Orthorhombic Zr2PtNi from first principles

This crystal was modelled from Zr2PtPd (Pmn21; itself a constructed crystal) by replacing Pd by Ni.

Method
The geometry is from r2SCAN (our DFT code, 500 eV cutoff) under symmetry constraints. Values from the hybrid HSE06 (our DFT code), PBEsol (our DFT code) and the machine-learned potential SevenNet-l3i5 follow a separate relaxation.

Computing times, on virtual CPUs of a shared AMD EPYC server
Method | k-points | One run
r2SCAN (our DFT code) | 8×6×7 | 2.2 min on 1 CPU
PBEsol (our DFT code) | 8×6×7 | 73 s on 1 CPU
LAK (VASP) | 8×6×7 | not given
HSE06 (our DFT code) | 7×5×6 | 75 s on 6 CPUs
SevenNet-l3i5 | n/a | under 1 s on 1 CPU
One run is the wall time to compute the 8-atom cell from scratch, at fixed geometry with those k-points, plus any analysis of its bands, orbitals and charges, which differs between methods.

The properties listed below are for a state with no moment on Ni. HSE06 tends to make a metal's bands too wide and its moments too large, so a GGA is often nearer to measurement. The density of states is a broadened average over interpolated bands, and can be 20% or more from the value at the Fermi level itself.

Structure
data_Zr2PtNi
_symmetry_space_group_name_H-M 'Pmn21'
_symmetry_Int_Tables_number 31
_cell_length_a 4.225
_cell_length_b 6.34
_cell_length_c 5.358
_cell_angle_alpha 90
_cell_angle_beta 90
_cell_angle_gamma 90
loop_
_atom_site_label
_atom_site_fract_x
_atom_site_fract_y
_atom_site_fract_z
Zr1 0 0.0749 0.9969
Zr2 0 0.5696 0.7792
Ni1 0 0.7035 0.2966
Pt1 0 0.2071 0.4913

Properties
Property | r2SCAN | HSE06 | PBEsol | SevenNet-l3i5
Formation energy (eV/atom) | −0.819 | −0.845 | −0.776 | −0.763
Volume per atom (Å³) | 17.94 | 17.82 | 17.52 | 18.23
Bulk modulus (GPa) | 161 | n/a | 164 | 151
Density of states within 0.4 eV of E_F (states/eV per atom) | 0.76 | 0.57 | 0.82 | n/a
Shear modulus (GPa) | 42 | n/a | 42 | 24
Debye temperature from elasticity (K) | 262 | n/a | 261 | 201

It has no band gap in r2SCAN, and the states at the Fermi level are mainly Zr d. It has none in HSE06 either. The force field EAM has no result, as it relaxes the crystal to another structure.

Stability
At 0 K, PBEsol finds no imaginary vibration at the zone centre, though SevenNet-l3i5 finds it unstable, with imaginary vibration in a supercell of 64 atoms (down to 28i cm⁻¹).